Relaxed structures: I-42m Cu2ZnGeS4(110) on Cmc21 Y3GaO6(110)

2 cells of Cu2ZnGeS4(110) on 2 of Y3GaO6(110), with [1-10] along [1-10]; the film is strained by +2.0% and −5.0% in the plane and +0.5% along its normal. The learned potential PET-MAD placed the film on the substrate, for up to three pairs of terminations. DFT then relaxed up to 6 Å on each side of the interface, with the rest of the substrate held and the rest of the film rigid, and the same atoms of each slab alone.

The interface (24 Cu, 12 Ga, 12 Ge, 72 O, 48 S, 36 Y and 12 Zn atoms), relaxed in r2SCAN+rVV10:
216
Lattice="0 7.0733 0 -10.7917 0 0 0 0 57.6" pbc="T T F"
O -9.279 6.769 6.906
O -3.883 6.769 6.906
O -9.419 2.819 7.149
O -4.023 2.819 7.149
Y -8.536 4.748 7.187
Y -3.14 4.748 7.187
Ga -8.586 1.254 7.638
Ga -3.191 1.254 7.638
O -6.8 1.378 7.968
O -1.404 1.378 7.968
O -6.862 4.736 8.451
O -1.466 4.736 8.451
Y -5.616 6.663 8.563
Y -0.22 6.663 8.563
O -9.616 4.93 9.01
O -4.22 4.93 9.01
Y -5.439 3.001 9.096
Y -0.043 3.001 9.096
O -9.523 1.089 9.327
O -4.128 1.089 9.327
O -6.798 6.801 10.46
O -1.402 6.801 10.46
Y -8.102 4.803 10.624
Y -2.706 4.803 10.624
O -6.875 2.923 10.833
O -1.479 2.923 10.833
O -9.578 3.186 11.133
O -4.182 3.186 11.133
Y -8.356 1.34 11.234
Y -2.96 1.34 11.234
O -9.396 6.394 11.849
O -4 6.394 11.849
Ga -5.814 6.576 12.01
Ga -0.419 6.576 12.01
O -6.783 5.096 12.614
O -1.387 5.096 12.614
Y -5.646 3.146 12.738
Y -0.25 3.146 12.738
O -6.591 0.837 13.074
O -1.195 0.837 13.074
O -9.289 1.512 13.613
O -3.893 1.512 13.613
Y -8.344 6.276 13.949
Y -2.948 6.276 13.949
O -9.481 4.327 14.073
O -4.085 4.327 14.073
Ga -8.512 2.847 14.677
Ga -3.117 2.847 14.677
O -6.692 3.04 14.831
O -1.296 3.04 14.831
Y -5.646 1.023 15.401
Y -0.25 1.023 15.401
O -6.874 6.235 15.569
O -1.478 6.235 15.569
O -9.572 6.527 15.801
O -4.176 6.527 15.801
Y -5.396 4.613 16.085
Y 0 4.613 16.085
O -9.481 2.587 16.255
O -4.085 2.587 16.255
O -6.783 1.337 17.328
O -1.387 1.337 17.328
Y -8.094 6.385 17.498
Y -2.698 6.385 17.498
O -6.874 4.471 17.782
O -1.478 4.471 17.782
O -9.572 4.762 18.014
O -4.176 4.762 18.014
Y -8.344 2.901 18.182
Y -2.948 2.901 18.182
O -9.39 0.884 18.752
O -3.994 0.884 18.752
Ga -5.814 1.077 18.906
Ga -0.419 1.077 18.906
O -6.783 6.67 19.51
O -1.387 6.67 19.51
Y -5.646 4.721 19.634
Y -0.25 4.721 19.634
O -6.591 2.412 19.97
O -1.195 2.412 19.97
O -9.289 3.087 20.509
O -3.893 3.087 20.509
Y -8.344 0.778 20.845
Y -2.948 0.778 20.845
O -9.481 5.902 20.969
O -4.085 5.902 20.969
Ga -8.507 4.429 21.542
Ga -3.111 4.429 21.544
O -6.693 4.61 21.738
O -1.299 4.612 21.73
Y -5.637 2.579 22.302
Y -0.248 2.582 22.3
O -6.87 0.73 22.446
O -1.477 0.737 22.456
O -9.564 0.997 22.736
O -4.171 1 22.731
Y -5.388 6.192 22.987
Y -0.009 6.187 22.988
O -9.487 4.189 23.101
O -4.073 4.195 23.118
O -6.779 2.839 24.209
O -1.379 2.878 24.211
Y -8.105 0.914 24.432
Y -2.722 0.924 24.471
O -6.893 6.089 24.628
O -1.504 6.086 24.633
Y -8.291 4.375 24.975
Y -2.884 4.382 24.991
O -9.568 6.275 25.081
O -4.187 6.264 25.082
O -9.381 2.513 25.55
O -4.021 2.546 25.56
Ga -0.373 2.623 25.81
Ga -5.793 2.724 25.831
O -1.327 1.168 26.38
O -6.589 1.155 26.459
Y -5.776 6.182 26.492
Y -0.364 6.339 26.491
O -6.658 4.162 26.636
O -0.99 4.186 26.644
Cu -7.513 1.882 28.034
S -9.26 0.593 28.239
Cu -1.996 3.584 28.19
S -3.798 4.824 28.211
S -6.594 2.741 29.827
S -6.61 6.129 29.762
S -1.204 6.284 29.807
S -1.203 2.57 29.939
Ge -5.109 4.472 29.905
Ge -10.49 0.856 29.978
Zn -5.529 0.876 30.489
Zn -0.115 4.457 30.493
Cu -7.742 6.265 31.731
S -9.214 0.916 31.841
Cu -7.756 2.657 31.772
Cu -2.421 2.673 31.841
S -3.853 4.425 31.797
Cu -2.368 6.137 31.75
S -3.806 0.867 31.956
S -9.176 4.457 31.951
Zn -10.52 0.895 33.738
S -6.554 2.629 33.706
S -1.156 2.703 33.72
Zn -5.122 4.435 33.726
S -6.567 6.235 33.691
S -1.168 6.164 33.69
Ge -5.15 0.889 33.762
Ge -10.535 4.439 33.755
S -3.807 0.897 35.544
S -9.203 4.434 35.544
Cu -7.789 2.665 35.599
Cu -2.396 2.665 35.602
Cu -7.792 6.202 35.602
Cu -2.394 6.201 35.599
S -9.202 0.898 35.663
S -3.807 4.435 35.663
Ge -10.531 0.891 37.474
Zn -5.119 0.895 37.475
S -1.136 2.622 37.47
S -6.537 2.7 37.471
Zn -10.515 4.431 37.475
Ge -5.135 4.428 37.474
S -6.531 6.159 37.47
S -1.141 6.237 37.471
S -9.203 0.897 39.285
Cu -7.792 2.665 39.343
Cu -2.394 2.665 39.34
S -3.807 4.434 39.285
Cu -7.789 6.201 39.34
Cu -2.396 6.202 39.343
S -3.807 0.898 39.404
S -9.202 4.435 39.404
Zn -10.515 0.895 41.215
Ge -5.135 0.891 41.215
S -6.531 2.622 41.211
S -1.141 2.7 41.212
Ge -10.531 4.428 41.215
Zn -5.119 4.431 41.215
S -6.537 6.237 41.212
S -1.136 6.159 41.211
S -3.807 0.897 43.025
S -9.203 4.434 43.025
S -9.202 0.898 43.144
Cu -7.789 2.665 43.081
Cu -2.396 2.665 43.084
S -3.807 4.435 43.144
Cu -7.792 6.202 43.084
Cu -2.394 6.201 43.081
Ge -10.531 0.891 44.956
Zn -5.119 0.895 44.956
S -1.136 2.622 44.952
S -6.537 2.7 44.953
Zn -10.515 4.431 44.956
Ge -5.135 4.428 44.956
S -6.531 6.159 44.952
S -1.141 6.237 44.953
S -9.152 0.903 46.713
S -3.756 4.44 46.713
Cu -2.428 2.595 46.799
Cu -7.824 6.132 46.799
S -3.852 0.851 46.919
Cu -7.682 2.714 46.93
S -9.247 4.388 46.919
Cu -2.286 6.251 46.93
Zn -0.066 0.761 48.177
Zn -5.462 4.298 48.177
S -1.113 2.701 48.646
S -6.509 6.237 48.646
Ge -5.087 0.931 48.852
S -6.613 2.556 48.914
Ge -10.483 4.467 48.852
S -1.218 6.093 48.914
Cu -2.526 1.954 50.031
Cu -7.922 5.491 50.031
S -4.063 0.717 50.739
S -9.459 4.253 50.739

The strained slab of I-42m Cu2ZnGeS4(110) alone (24 Cu, 12 Ge, 48 S and 12 Zn atoms), relaxed in r2SCAN+rVV10:
96
Lattice="0 7.0733 0 -10.7917 0 0 0 0 35.84" pbc="T T F"
S -9.466 0.847 6.508
S -4.068 4.493 6.508
Cu -7.932 2.06 7.27
Cu -2.534 3.28 7.269
S -1.214 6.265 8.35
Ge -10.471 0.811 8.411
Ge -5.074 4.525 8.411
S -6.609 6.143 8.352
S -1.075 2.599 8.628
S -6.469 2.736 8.627
Zn -5.431 0.796 9.094
Zn -0.037 4.54 9.095
S -9.238 0.867 10.34
S -3.842 4.466 10.34
Cu -2.284 6.13 10.33
Cu -7.681 6.274 10.332
Cu -7.819 2.619 10.446
Cu -2.424 2.712 10.45
S -3.742 0.862 10.583
S -9.138 4.468 10.583
Zn -10.488 0.887 12.297
S -6.527 2.631 12.319
S -1.132 2.698 12.321
Zn -5.093 4.444 12.297
S -6.543 6.243 12.3
S -1.145 6.16 12.299
Ge -5.124 0.892 12.366
Ge -10.52 4.437 12.366
S -3.786 0.895 14.143
S -9.182 4.432 14.143
Cu -7.769 2.663 14.198
Cu -2.376 2.664 14.201
Cu -7.771 6.2 14.201
Cu -2.373 6.2 14.198
S -9.181 0.897 14.261
S -3.786 4.434 14.261
Ge -10.51 0.89 16.073
Zn -5.098 0.893 16.073
S -1.115 2.621 16.069
S -6.516 2.699 16.07
Zn -10.494 4.43 16.073
Ge -5.114 4.427 16.073
S -6.51 6.157 16.069
S -1.12 6.236 16.07
S -9.182 0.895 17.883
Cu -7.771 2.664 17.941
Cu -2.373 2.663 17.939
S -3.786 4.432 17.883
Cu -7.769 6.2 17.939
Cu -2.376 6.2 17.941
S -3.786 0.897 18.002
S -9.181 4.434 18.002
Zn -10.494 0.893 19.814
Ge -5.114 0.89 19.813
S -6.51 2.621 19.81
S -1.12 2.699 19.811
Ge -10.51 4.427 19.813
Zn -5.098 4.43 19.814
S -6.516 6.236 19.811
S -1.115 6.157 19.81
S -3.786 0.895 21.624
S -9.182 4.432 21.624
S -9.181 0.897 21.743
Cu -7.769 2.663 21.679
Cu -2.376 2.664 21.682
S -3.786 4.434 21.743
Cu -7.771 6.2 21.682
Cu -2.373 6.2 21.679
Ge -10.51 0.89 23.554
Zn -5.098 0.893 23.555
S -1.115 2.621 23.55
S -6.516 2.699 23.551
Zn -10.494 4.43 23.555
Ge -5.114 4.427 23.554
S -6.51 6.157 23.55
S -1.12 6.236 23.551
S -9.131 0.902 25.312
S -3.735 4.439 25.312
Cu -2.407 2.594 25.398
Cu -7.803 6.13 25.398
S -3.831 0.85 25.518
Cu -7.661 2.713 25.529
S -9.226 4.386 25.518
Cu -2.265 6.249 25.529
Zn -0.045 0.76 26.776
Zn -5.441 4.297 26.776
S -1.092 2.699 27.245
S -6.488 6.236 27.245
Ge -5.066 0.929 27.451
S -6.592 2.554 27.512
Ge -10.462 4.466 27.451
S -1.197 6.091 27.512
Cu -2.505 1.953 28.63
Cu -7.901 5.49 28.63
S -4.042 0.715 29.337
S -9.438 4.252 29.337
